Relaxed point defects in Mg2ScSbN4 (P2/c)

Each is one defect in a periodic cell, named by the atoms that it adds and removes. Nearby atoms may have rearranged, and its site needn't be the most stable one. Unless it was free, the lattice is the bulk crystal's, which may come from another functional.

One interstitial N atom (Mg24N49Sb12Sc12, charge +1), loosely relaxed in r2SCAN+rVV10:
97
Lattice="9.0433 0 5.145 7.2462 -6.2742 -5.0863 7.2462 6.2742 -5.0863" pbc="T T T"
Sb 13.884 0.85 -8.791
N 12.243 -2.297 -7.573
N 14.839 -0.693 -7.592
N 12.241 0.716 -7.605
Mg 10.408 3.905 -6.366
Mg 10.417 -2.398 -6.342
Sb 13.123 -0.832 -6.312
Sb 18.57 -0.818 -6.315
Mg 10.41 0.811 -6.346
Mg 15.833 0.824 -6.337
Sc 13.112 2.407 -6.304
N 8.583 -2.302 -5.131
N 14.034 -2.312 -5.102
N 11.403 -0.726 -5.08
N 16.838 -0.725 -5.072
N 8.517 0.721 -5.058
N 8.594 3.973 -5.136
N 11.346 -3.955 -5.031
N 13.933 0.708 -5.033
N 19.377 0.708 -5.012
N 11.317 2.311 -5.006
N 16.759 2.286 -5.017
N 8.509 -5.15 -4.574
Mg 14.928 -3.908 -3.8
Sc 6.785 -2.375 -3.784
Sc 12.245 -2.383 -3.785
Sc 17.659 -2.381 -3.79
Mg 9.508 -0.786 -3.797
Mg 14.937 -0.808 -3.779
Sb 6.79 0.826 -3.812
Sb 12.217 0.817 -3.786
Sb 17.646 0.811 -3.774
Mg 9.51 2.364 -3.796
Mg 14.929 2.361 -3.786
Sc 6.801 3.914 -3.812
Sc 12.228 3.89 -3.779
Mg 9.567 -3.697 -3.685
Mg 20.33 -0.823 -3.735
Mg 9.562 5.369 -3.723
N 13.116 -3.98 -2.559
N 5.084 0.725 -2.576
N 7.687 2.316 -2.581
N 13.108 2.298 -2.554
N 10.498 -5.568 -2.544
N 7.61 -3.907 -2.485
N 4.979 -2.299 -2.49
N 10.426 -2.293 -2.457
N 15.845 -2.314 -2.45
N 7.603 -0.706 -2.513
N 13.03 -0.725 -2.483
N 18.451 -0.728 -2.463
N 10.498 0.716 -2.541
N 15.926 0.711 -2.519
N 18.527 2.302 -2.539
N 15.801 3.915 -2.492
N 13.035 5.551 -2.479
N 10.425 3.956 -2.45
Mg 3.349 0.812 -1.431
Sc 16.696 -3.812 -1.278
Sb 5.897 -0.825 -1.256
Mg 8.6 0.807 -1.252
Sc 5.905 2.39 -1.256
Mg 14.033 -5.466 -1.232
Sc 11.327 -3.916 -1.235
Mg 8.578 -2.381 -1.22
Mg 14.009 -2.374 -1.228
Sb 11.307 -0.819 -1.238
Sb 16.741 -0.803 -1.211
Mg 14.02 0.805 -1.227
Sc 16.747 2.344 -1.219
Sc 11.307 2.365 -1.235
Mg 8.607 3.881 -1.227
Mg 13.998 3.852 -1.24
N 1.644 0.445 -0.456
N 6.763 -2.299 -0.001
N 12.205 -2.329 -0.028
N 4.177 -0.724 -0.011
N 9.574 -0.724 -0.005
N 15.022 -0.708 0.03
N 6.697 0.717 0.042
N 12.21 3.962 0.004
N 15.065 5.595 0.03
N 14.943 -3.961 0.104
N 12.131 0.714 0.051
N 9.515 2.297 0.088
N 14.95 2.321 0.097
Mg 13.085 -3.859 1.329
Sc 10.415 -2.403 1.271
Mg 7.665 -0.811 1.28
Mg 13.112 -0.83 1.299
Sb 4.963 0.819 1.285
Sb 10.413 0.79 1.304
Mg 13.13 2.403 1.3
N 11.218 -0.791 2.5
N 11.295 2.296 2.539
N 8.696 0.712 2.577
Sb 9.431 -0.94 3.749

One interstitial N atom (Mg24N49Sb12Sc12, charge +3), loosely relaxed in r2SCAN+rVV10:
97
Lattice="9.0433 0 5.145 7.2462 -6.2742 -5.0863 7.2462 6.2742 -5.0863" pbc="T T T"
Sb 14.026 0.826 -8.908
N 12.248 -2.299 -7.563
N 14.847 -0.718 -7.586
N 12.321 0.736 -7.628
Mg 10.418 -2.384 -6.354
Mg 15.81 0.763 -6.402
Sc 13.137 2.32 -6.365
Sb 13.132 -0.819 -6.332
Sb 18.564 -0.792 -6.314
Mg 10.437 0.819 -6.339
Mg 10.424 3.899 -6.327
N 16.517 2.382 -5.237
N 8.527 -5.55 -5.054
N 8.584 -2.304 -5.116
N 14.026 -2.316 -5.104
N 11.406 -0.716 -5.094
N 8.521 0.718 -5.063
N 8.616 3.972 -5.1
N 11.346 -3.986 -5.023
N 16.847 -0.636 -5.049
N 13.941 0.697 -5.005
N 19.341 0.765 -5.011
N 11.372 2.334 -5.013
Mg 9.514 -3.917 -3.852
Sc 6.746 -2.382 -3.864
Mg 9.558 -0.775 -3.881
Mg 14.951 -3.868 -3.764
Sc 12.232 -2.368 -3.804
Sc 17.656 -2.381 -3.759
Mg 14.943 -0.843 -3.777
Mg 20.404 -0.816 -3.753
Sb 12.19 0.802 -3.781
Sb 6.802 0.854 -3.837
Mg 9.5 2.398 -3.787
Sc 6.799 3.914 -3.801
Mg 9.488 5.467 -3.778
Sb 17.746 0.714 -3.662
Sc 12.163 3.888 -3.711
Mg 14.787 2.055 -3.503
N 7.669 -3.953 -2.617
N 13.108 -3.966 -2.554
N 5.039 0.772 -2.6
N 7.675 2.306 -2.572
N 18.518 2.312 -2.573
N 10.501 -5.55 -2.534
N 10.453 -2.289 -2.502
N 7.563 -0.704 -2.5
N 13.034 -0.709 -2.475
N 10.485 0.729 -2.549
N 15.967 0.717 -2.524
N 13.063 2.299 -2.506
N 10.436 3.983 -2.468
N 13.044 5.558 -2.49
N 5.017 -2.29 -2.429
N 15.857 -2.288 -2.44
N 18.495 -0.742 -2.421
N 15.851 4.002 -2.333
Mg 8.607 -2.264 -1.682
Sb 5.79 -0.667 -1.371
Sc 11.367 -3.874 -1.28
Mg 3.139 0.841 -1.268
Sc 5.884 2.411 -1.257
Mg 14.053 -5.455 -1.236
Sc 16.735 -3.891 -1.224
Mg 14.019 -2.368 -1.241
Sb 11.316 -0.788 -1.235
Sb 16.738 -0.828 -1.189
Mg 8.598 0.834 -1.245
Sc 11.296 2.377 -1.201
Sc 16.752 2.414 -1.187
Mg 8.589 3.875 -1.248
Mg 14.028 3.911 -1.188
Mg 13.962 0.795 -1.123
N 12.178 -2.301 -0.004
N 4.217 -0.758 -0.005
N 15.013 -0.696 0.041
N 9.619 -0.614 0.003
N 6.696 0.645 0.035
N 12.194 4.001 0.006
N 14.923 -3.949 0.098
N 7.215 -2.642 0.071
N 12.134 0.746 0.08
N 14.946 2.323 0.108
N 9.506 2.351 0.089
N 15.014 5.587 0.06
N 8.534 -2.871 0.333
Mg 13.085 -3.872 1.295
Sc 10.339 -2.305 1.328
Mg 13.074 -0.795 1.321
Sb 4.98 0.809 1.304
Sb 10.411 0.85 1.328
Mg 13.12 2.416 1.337
Mg 7.722 -0.779 1.367
N 11.214 -0.716 2.62
N 8.685 0.742 2.572
N 11.293 2.329 2.557
Sb 9.512 -0.797 3.908

One interstitial N atom (Mg24N49Sb12Sc12, charge -1), loosely relaxed in r2SCAN+rVV10:
97
Lattice="9.0433 0 5.145 7.2462 -6.2742 -5.0863 7.2462 6.2742 -5.0863" pbc="T T T"
Sb 13.904 0.862 -8.803
N 12.226 -2.291 -7.57
N 12.24 0.728 -7.602
N 14.801 -0.708 -7.55
Mg 10.387 3.928 -6.369
Mg 10.409 -2.384 -6.349
Sb 13.111 -0.818 -6.311
Sb 18.552 -0.802 -6.326
Mg 10.393 0.823 -6.346
Mg 15.819 0.832 -6.349
Sc 13.103 2.42 -6.305
N 8.595 -2.254 -5.129
N 14.018 -2.309 -5.093
N 11.391 -0.713 -5.081
N 16.826 -0.714 -5.079
N 8.503 0.729 -5.067
N 8.561 3.938 -5.137
N 11.341 -3.944 -5.026
N 13.92 0.723 -5.019
N 19.369 0.722 -5.004
N 11.3 2.324 -5.004
N 16.751 2.292 -5.02
N 8.446 -5.127 -4.506
Mg 9.501 5.549 -3.856
Mg 14.953 -3.902 -3.75
Sc 6.785 -2.39 -3.8
Sc 12.24 -2.374 -3.783
Mg 9.497 -0.774 -3.803
Mg 14.931 -0.813 -3.767
Sb 6.782 0.827 -3.82
Sb 12.207 0.831 -3.784
Sb 17.633 0.807 -3.774
Mg 9.487 2.418 -3.805
Mg 14.919 2.378 -3.787
Sc 6.799 3.934 -3.822
Sc 12.197 3.919 -3.787
Mg 9.536 -3.719 -3.692
Sc 17.624 -2.396 -3.745
Mg 20.323 -0.813 -3.743
N 13.107 -3.97 -2.563
N 5.075 0.731 -2.581
N 7.674 2.321 -2.583
N 13.095 2.317 -2.557
N 10.523 -5.552 -2.523
N 4.967 -2.288 -2.487
N 10.42 -2.29 -2.463
N 7.6 -0.697 -2.516
N 13.024 -0.713 -2.489
N 18.45 -0.714 -2.47
N 10.487 0.733 -2.548
N 15.913 0.714 -2.523
N 18.516 2.31 -2.545
N 15.804 3.931 -2.492
N 10.401 3.996 -2.481
N 13.035 5.562 -2.484
N 7.588 -3.867 -2.446
N 15.853 -2.319 -2.433
Mg 3.308 0.81 -1.432
Sb 5.892 -0.812 -1.265
Mg 8.594 0.825 -1.256
Sc 5.897 2.398 -1.26
Mg 14.032 -5.454 -1.229
Sc 11.32 -3.909 -1.232
Mg 8.571 -2.364 -1.222
Mg 14.047 -2.416 -1.219
Sb 11.304 -0.807 -1.247
Sb 16.726 -0.838 -1.214
Mg 14.013 0.813 -1.232
Sc 11.289 2.395 -1.236
Sc 16.738 2.355 -1.211
Mg 8.592 3.92 -1.245
Mg 13.998 3.881 -1.242
Sc 16.841 -4.004 -1.118
N 1.577 0.474 -0.574
N 6.758 -2.284 0.003
N 12.199 -2.317 -0.043
N 4.191 -0.717 -0.024
N 9.573 -0.714 -0.023
N 15.004 -0.7 0.037
N 6.692 0.729 0.024
N 12.119 0.728 0.034
N 12.198 3.984 -0.019
N 15.029 5.585 0.03
N 14.879 -3.945 0.122
N 9.506 2.315 0.073
N 14.93 2.325 0.096
Mg 13.076 -3.858 1.321
Sc 10.403 -2.39 1.272
Mg 7.663 -0.793 1.278
Mg 13.109 -0.826 1.287
Sb 4.969 0.824 1.279
Sb 10.403 0.807 1.308
Mg 13.118 2.419 1.292
N 11.231 -0.8 2.457
N 8.646 0.709 2.506
N 11.338 2.33 2.483
Sb 9.442 -0.897 3.76

One interstitial N atom (Mg24N49Sb12Sc12, charge -3), loosely relaxed in r2SCAN+rVV10:
97
Lattice="9.0433 0 5.145 7.2462 -6.2742 -5.0863 7.2462 6.2742 -5.0863" pbc="T T T"
Sb 14.037 0.807 -8.901
N 12.302 0.707 -7.679
N 12.217 -2.359 -7.608
N 14.818 -0.723 -7.604
Mg 16.017 0.783 -6.479
Sb 13.031 -0.914 -6.405
Mg 10.425 0.788 -6.356
Mg 10.38 -2.416 -6.332
Sb 18.583 -0.829 -6.325
Mg 10.46 3.859 -6.326
Sc 13.3 2.264 -6.222
N 16.825 -0.932 -5.241
N 19.504 0.717 -5.157
N 8.522 -5.56 -5.064
N 14.011 -2.35 -5.136
N 8.56 -2.332 -5.109
N 11.305 -0.791 -5.079
N 14.734 1.216 -5.059
N 8.606 3.991 -5.1
N 11.336 -3.979 -5.024
N 13.57 0.456 -5.023
N 8.537 0.725 -5.01
N 11.322 2.301 -5.002
Mg 9.522 -3.873 -3.816
Mg 14.948 -3.851 -3.796
Sc 6.791 -2.406 -3.776
Sc 12.237 -2.359 -3.789
Sc 17.654 -2.324 -3.771
Mg 9.488 -0.841 -3.794
Mg 20.326 -0.792 -3.78
Mg 15.007 -0.705 -3.842
Sb 6.799 0.804 -3.806
Sb 17.635 0.892 -3.808
Mg 9.5 2.404 -3.8
Sc 6.808 3.887 -3.832
Sc 12.239 3.871 -3.797
Mg 9.543 5.45 -3.826
Sb 12.085 0.79 -3.724
Mg 15.019 2.537 -3.652
N 10.529 -5.562 -2.574
N 7.737 -3.975 -2.65
N 13.159 -3.96 -2.603
N 5.081 0.707 -2.552
N 7.688 2.304 -2.57
N 5.027 -2.32 -2.456
N 10.438 -2.283 -2.483
N 15.845 -2.284 -2.463
N 7.623 -0.719 -2.493
N 10.446 0.721 -2.485
N 13.094 2.299 -2.548
N 10.455 3.935 -2.514
N 13.058 5.534 -2.516
N 18.543 -0.886 -2.359
N 12.996 -0.729 -2.436
N 18.574 2.39 -2.45
N 15.868 3.989 -2.418
N 15.826 0.76 -2.315
Sb 5.895 -0.842 -1.251
Mg 3.178 0.806 -1.265
Mg 8.601 3.875 -1.271
Mg 14.046 -5.461 -1.249
Sc 11.381 -3.885 -1.214
Sc 16.738 -3.877 -1.216
Mg 8.637 -2.392 -1.231
Mg 14.051 -2.351 -1.228
Sb 11.317 -0.839 -1.191
Sb 16.768 -0.799 -1.218
Mg 8.609 0.807 -1.235
Mg 14.025 0.81 -1.204
Sc 5.898 2.353 -1.244
Sc 11.312 2.397 -1.209
Sc 16.773 2.351 -1.203
Mg 14.042 3.895 -1.197
N 9.695 -3.734 0.006
N 12.281 -2.291 0.02
N 6.795 -2.249 -0.016
N 4.168 -0.709 -0.007
N 9.607 -0.688 0.046
N 6.714 0.721 0.037
N 12.243 3.951 -0.006
N 15.045 5.546 0.018
N 14.952 -3.967 0.098
N 15.037 -0.734 0.069
N 12.14 0.72 0.083
N 9.521 2.284 0.102
N 14.929 2.316 0.152
Sc 10.48 -2.37 1.34
Mg 7.709 -0.786 1.312
Mg 13.155 -0.818 1.343
Sb 5 0.813 1.292
Sb 10.416 0.831 1.334
Mg 13.119 2.386 1.336
Mg 13.151 -3.903 1.369
N 11.246 -0.687 2.633
N 8.687 0.72 2.576
N 11.299 2.287 2.556
Sb 9.525 -0.812 3.874

One interstitial N atom (Mg24N49Sb12Sc12, charge +2, atomic moments summing to 0.7 μB), loosely relaxed in r2SCAN+rVV10:
97
Lattice="9.0433 0 5.145 7.2462 -6.2742 -5.0863 7.2462 6.2742 -5.0863" pbc="T T T"
Sb 13.861 0.849 -8.775
N 12.246 -2.291 -7.579
N 14.838 -0.67 -7.62
N 12.23 0.714 -7.598
Mg 10.409 3.903 -6.368
Mg 10.419 -2.396 -6.337
Sb 13.115 -0.836 -6.305
Sb 18.568 -0.817 -6.311
Mg 10.404 0.812 -6.342
Mg 15.834 0.824 -6.337
Sc 13.103 2.411 -6.3
N 8.587 4.005 -5.153
N 8.587 -2.31 -5.122
N 14.037 -2.307 -5.106
N 11.401 -0.724 -5.078
N 16.836 -0.728 -5.073
N 8.516 0.722 -5.061
N 11.345 -3.951 -5.033
N 13.927 0.71 -5.04
N 19.378 0.709 -5.012
N 11.312 2.314 -5.007
N 16.755 2.286 -5.019
N 8.561 -5.127 -4.613
Mg 14.922 -3.9 -3.803
Sc 6.788 -2.364 -3.784
Sc 12.244 -2.376 -3.784
Sc 17.66 -2.381 -3.786
Mg 9.511 -0.779 -3.794
Mg 14.934 -0.804 -3.782
Sb 6.795 0.83 -3.813
Sb 12.213 0.816 -3.786
Sb 17.643 0.809 -3.776
Mg 9.518 2.35 -3.785
Mg 14.924 2.352 -3.794
Sc 6.792 3.905 -3.814
Sc 12.226 3.888 -3.78
Mg 9.577 -3.666 -3.662
Mg 20.315 -0.824 -3.729
Mg 9.563 5.352 -3.699
N 10.49 -5.559 -2.554
N 13.119 -3.975 -2.557
N 5.092 0.725 -2.584
N 7.692 2.322 -2.585
N 13.103 2.295 -2.557
N 7.61 -3.927 -2.502
N 4.981 -2.297 -2.494
N 7.605 -0.708 -2.512
N 13.028 -0.723 -2.48
N 18.449 -0.73 -2.461
N 10.497 0.715 -2.536
N 15.922 0.708 -2.52
N 18.522 2.301 -2.539
N 15.787 3.901 -2.505
N 13.028 5.552 -2.481
N 10.428 -2.284 -2.449
N 15.839 -2.314 -2.449
N 10.424 3.95 -2.445
Mg 3.378 0.82 -1.458
Sc 16.693 -3.799 -1.285
Sb 5.897 -0.821 -1.26
Sc 5.909 2.393 -1.257
Mg 14.028 -5.468 -1.232
Sc 11.33 -3.915 -1.233
Mg 8.58 -2.376 -1.215
Mg 14.003 -2.362 -1.238
Sb 11.307 -0.818 -1.232
Sb 16.743 -0.806 -1.216
Mg 8.602 0.805 -1.25
Mg 14.017 0.801 -1.229
Sc 16.739 2.333 -1.23
Sc 11.309 2.359 -1.234
Mg 13.985 3.835 -1.249
Mg 8.612 3.87 -1.217
N 1.702 0.433 -0.399
N 6.757 -2.299 -0.009
N 12.209 -2.33 -0.019
N 4.166 -0.715 -0.014
N 9.575 -0.725 0.004
N 15.028 -0.711 0.027
N 6.696 0.718 0.043
N 12.21 3.959 0.007
N 15.089 5.61 0.025
N 14.962 -3.981 0.113
N 12.131 0.71 0.058
N 9.513 2.293 0.097
N 14.95 2.319 0.093
Mg 13.08 -3.859 1.335
Sc 10.413 -2.412 1.261
Mg 7.655 -0.815 1.273
Mg 13.121 -0.832 1.292
Sb 4.961 0.828 1.284
Sb 10.414 0.791 1.304
Mg 13.13 2.403 1.294
N 11.202 -0.786 2.519
N 8.709 0.694 2.603
N 11.295 2.283 2.554
Sb 9.41 -0.967 3.72

One interstitial N atom (Mg24N49Sb12Sc12, charge +4, atomic moments summing to 0.7 μB), loosely relaxed in r2SCAN+rVV10:
97
Lattice="9.0433 0 5.145 7.2462 -6.2742 -5.0863 7.2462 6.2742 -5.0863" pbc="T T T"
Sb 14.033 0.828 -8.91
N 12.251 -2.3 -7.567
N 14.848 -0.712 -7.593
N 12.319 0.736 -7.636
Mg 10.42 -2.387 -6.356
Mg 15.809 0.757 -6.398
Sc 13.109 2.309 -6.382
Sb 13.138 -0.827 -6.338
Sb 18.567 -0.795 -6.314
Mg 10.436 0.816 -6.327
Mg 10.438 3.906 -6.301
N 16.466 2.474 -5.189
N 8.527 -5.555 -5.053
N 8.586 -2.31 -5.11
N 14.037 -2.314 -5.11
N 11.418 -0.706 -5.096
N 8.519 0.717 -5.072
N 8.61 3.969 -5.116
N 11.349 -3.982 -5.028
N 16.854 -0.623 -5.046
N 13.945 0.717 -5.01
N 19.339 0.767 -5.005
N 11.37 2.336 -5.016
Mg 9.569 -0.775 -3.894
Mg 9.519 -3.921 -3.847
Mg 14.951 -3.86 -3.762
Sc 6.746 -2.382 -3.847
Sc 12.242 -2.363 -3.813
Sc 17.655 -2.39 -3.757
Mg 14.951 -0.842 -3.78
Mg 20.41 -0.83 -3.757
Sb 12.193 0.808 -3.774
Sb 6.803 0.864 -3.838
Mg 9.5 2.389 -3.786
Sc 6.797 3.91 -3.809
Mg 9.484 5.467 -3.775
Sc 12.153 3.895 -3.709
Sb 17.758 0.69 -3.644
Mg 14.799 2.035 -3.478
N 13.113 -3.963 -2.55
N 7.678 -3.948 -2.589
N 5.034 0.774 -2.605
N 7.679 2.309 -2.579
N 18.522 2.31 -2.585
N 10.5 -5.546 -2.517
N 10.465 -2.293 -2.508
N 7.556 -0.699 -2.505
N 13.038 -0.71 -2.474
N 10.481 0.727 -2.547
N 15.979 0.705 -2.519
N 13.062 2.302 -2.508
N 10.433 3.984 -2.469
N 13.045 5.564 -2.5
N 5.013 -2.286 -2.424
N 15.857 -2.294 -2.438
N 18.505 -0.753 -2.41
N 15.854 3.982 -2.394
Mg 8.619 -2.236 -1.706
Sb 5.786 -0.665 -1.374
Sc 11.39 -3.874 -1.293
Mg 3.134 0.847 -1.262
Sc 5.888 2.411 -1.261
Mg 8.591 3.867 -1.259
Mg 14.057 -5.454 -1.235
Sc 16.737 -3.892 -1.215
Mg 14.026 -2.363 -1.24
Sb 11.313 -0.792 -1.246
Sb 16.734 -0.843 -1.182
Mg 8.585 0.828 -1.243
Sc 11.29 2.376 -1.203
Sc 16.753 2.405 -1.199
Mg 14.019 3.908 -1.198
Mg 13.953 0.793 -1.116
N 12.17 -2.309 0.005
N 4.211 -0.753 -0.007
N 9.612 -0.654 0.006
N 15.012 -0.697 0.049
N 6.688 0.641 0.032
N 12.192 3.996 0.009
N 15.014 5.578 0.045
N 14.927 -3.952 0.106
N 7.168 -2.619 0.096
N 12.122 0.732 0.077
N 9.5 2.339 0.09
N 14.945 2.326 0.095
N 8.428 -2.864 0.292
Mg 13.096 -3.892 1.29
Mg 13.093 -0.787 1.31
Sb 4.977 0.815 1.301
Sb 10.405 0.852 1.325
Mg 13.121 2.411 1.339
Sc 10.432 -2.278 1.373
Mg 7.714 -0.745 1.384
N 11.227 -0.715 2.626
N 8.693 0.733 2.58
N 11.291 2.323 2.556
Sb 9.512 -0.806 3.905

One interstitial N atom (Mg24N49Sb12Sc12, charge -2, atomic moments summing to 0.8 μB), loosely relaxed in r2SCAN+rVV10:
97
Lattice="9.0433 0 5.145 7.2462 -6.2742 -5.0863 7.2462 6.2742 -5.0863" pbc="T T T"
Sb 14.047 0.808 -8.896
N 12.311 0.704 -7.681
N 12.212 -2.36 -7.616
N 14.832 -0.731 -7.594
Mg 16.015 0.808 -6.471
Sb 13.03 -0.916 -6.408
Mg 10.432 0.798 -6.35
Mg 10.382 -2.403 -6.347
Sb 18.597 -0.826 -6.327
Mg 10.461 3.857 -6.33
Sc 13.288 2.265 -6.227
N 8.525 -5.56 -5.064
N 8.569 -2.323 -5.128
N 14.017 -2.347 -5.128
N 11.29 -0.802 -5.092
N 16.87 -0.803 -5.149
N 19.443 0.703 -5.08
N 14.709 1.218 -5.068
N 8.61 3.982 -5.113
N 11.339 -3.976 -5.021
N 13.551 0.456 -5.028
N 8.532 0.72 -5.025
N 11.312 2.313 -4.995
N 16.946 2.45 -5.032
Mg 9.525 -3.874 -3.822
Mg 14.944 -3.86 -3.79
Sc 6.79 -2.4 -3.775
Sc 12.229 -2.36 -3.793
Sc 17.655 -2.349 -3.767
Mg 9.484 -0.842 -3.79
Mg 20.352 -0.806 -3.784
Mg 14.963 -0.726 -3.828
Sb 6.801 0.805 -3.809
Sb 17.655 0.843 -3.795
Mg 9.495 2.409 -3.793
Sc 6.812 3.884 -3.83
Sc 12.239 3.878 -3.796
Mg 9.539 5.454 -3.823
Sb 12.075 0.795 -3.725
Mg 15.015 2.539 -3.666
N 7.742 -3.963 -2.654
N 10.533 -5.562 -2.559
N 13.153 -3.969 -2.581
N 5.081 0.708 -2.557
N 7.686 2.306 -2.574
N 13.097 2.297 -2.551
N 5.023 -2.318 -2.463
N 10.435 -2.296 -2.462
N 15.85 -2.285 -2.461
N 7.619 -0.719 -2.5
N 10.442 0.72 -2.484
N 18.573 2.333 -2.486
N 10.441 3.957 -2.481
N 13.063 5.542 -2.498
N 18.501 -0.789 -2.433
N 13.005 -0.728 -2.443
N 15.91 0.737 -2.422
N 15.874 3.983 -2.423
Sb 5.895 -0.84 -1.251
Mg 3.182 0.808 -1.264
Mg 14.045 -5.46 -1.233
Sc 11.379 -3.881 -1.222
Sc 16.737 -3.884 -1.215
Mg 8.633 -2.41 -1.22
Mg 14.048 -2.361 -1.225
Sb 11.321 -0.837 -1.192
Sb 16.76 -0.807 -1.211
Mg 8.606 0.808 -1.237
Mg 14.038 0.812 -1.232
Sc 5.901 2.348 -1.246
Sc 11.315 2.392 -1.21
Sc 16.782 2.359 -1.201
Mg 8.601 3.907 -1.247
Mg 14.045 3.892 -1.201
N 12.271 -2.296 0.021
N 6.793 -2.248 -0.012
N 4.169 -0.708 0
N 9.607 -0.702 0.042
N 15.032 -0.72 0.043
N 6.715 0.723 0.042
N 12.235 3.953 -0.005
N 15.04 5.549 0.024
N 14.952 -3.97 0.099
N 12.137 0.722 0.083
N 9.519 2.301 0.1
N 14.943 2.305 0.119
Sc 10.478 -2.373 1.341
Mg 7.709 -0.785 1.311
Mg 13.151 -0.816 1.341
Sb 4.998 0.816 1.295
Sb 10.418 0.827 1.332
Mg 13.126 2.375 1.327
Mg 13.161 -3.902 1.375
N 11.245 -0.695 2.637
N 8.693 0.721 2.57
N 11.302 2.298 2.555
Sb 9.522 -0.812 3.876

One interstitial Mg atom (Mg25N48Sb12Sc12, charge +2), loosely relaxed in r2SCAN+rVV10:
97
Lattice="9.0433 0 5.145 7.2462 -6.2742 -5.0863 7.2462 6.2742 -5.0863" pbc="T T T"
Sb 14.021 0.829 -8.927
N 12.292 0.715 -7.683
N 12.226 -2.308 -7.616
N 14.831 -0.727 -7.639
Mg 10.399 -2.402 -6.379
Sb 13.125 -0.827 -6.379
Sb 18.496 -0.788 -6.356
Mg 10.465 0.758 -6.396
Mg 15.852 0.78 -6.443
Sc 13.033 2.38 -6.44
Mg 10.458 3.966 -6.358
N 8.572 -2.308 -5.165
N 8.498 -5.547 -5.088
N 11.315 -3.966 -5.057
N 14.004 -2.307 -5.145
N 11.398 -0.73 -5.132
N 16.799 -0.703 -5.105
N 8.533 0.691 -5.059
N 13.91 0.706 -5.091
N 19.347 0.725 -5.054
N 16.764 2.307 -5.071
N 8.624 4.002 -5.127
N 11.306 2.306 -5.046
Mg 14.884 2.362 -4.327
Mg 9.487 -3.884 -3.843
Mg 14.917 -3.881 -3.822
Sc 6.774 -2.379 -3.848
Sc 12.206 -2.382 -3.831
Sc 17.624 -2.373 -3.795
Mg 9.494 -0.818 -3.842
Mg 14.917 -0.806 -3.809
Sb 6.785 0.805 -3.83
Sb 12.19 0.787 -3.83
Sb 17.632 0.815 -3.809
Sc 6.78 3.893 -3.833
Sc 12.206 3.902 -3.824
Mg 9.498 5.477 -3.829
Mg 20.308 -0.784 -3.727
Mg 9.542 2.385 -3.721
N 10.472 -5.549 -2.586
N 7.653 -3.968 -2.604
N 13.092 -3.962 -2.596
N 5.055 0.722 -2.6
N 10.483 0.721 -2.563
N 7.664 2.308 -2.614
N 13.062 2.276 -2.624
N 18.574 2.308 -2.578
N 4.966 -2.297 -2.521
N 10.387 -2.309 -2.517
N 15.831 -2.294 -2.481
N 12.991 -0.75 -2.506
N 7.59 -0.713 -2.535
N 18.442 -0.711 -2.495
N 15.94 0.741 -2.536
N 10.415 3.97 -2.485
N 13.004 5.582 -2.511
N 15.827 3.971 -2.425
Mg 14.859 2.317 -1.942
Mg 8.571 -2.34 -1.358
Mg 14.015 -5.39 -1.269
Sc 11.293 -3.892 -1.28
Mg 14.006 -2.438 -1.268
Sb 5.873 -0.8 -1.292
Sb 11.231 -0.841 -1.274
Mg 3.151 0.828 -1.294
Mg 8.572 0.818 -1.264
Sc 5.863 2.377 -1.288
Mg 8.577 3.884 -1.264
Sc 16.733 -3.89 -1.246
Sb 16.73 -0.824 -1.246
Sc 11.307 2.388 -1.241
Sc 17.117 2.371 -1.1
Mg 13.897 4.344 -1.109
Mg 13.779 0.456 -1.013
N 6.746 -2.297 -0.09
N 12.165 -2.302 -0.034
N 15.024 -0.755 0.031
N 4.158 -0.714 -0.036
N 9.547 -0.726 -0.006
N 6.681 0.717 0.018
N 14.937 2.272 0.047
N 12.173 4.001 -0.019
N 15.021 5.599 0.023
N 14.924 -3.957 0.071
N 12.078 0.698 0.066
N 9.506 2.308 0.053
Mg 13.093 -3.88 1.263
Sc 10.371 -2.382 1.285
Mg 7.675 -0.809 1.268
Sb 4.958 0.824 1.26
Sb 10.373 0.818 1.293
Mg 13.105 2.4 1.306
Mg 13.05 -0.843 1.375
N 8.66 0.716 2.54
N 11.274 2.308 2.514
N 11.191 -0.724 2.597
Sb 9.495 -0.789 3.85
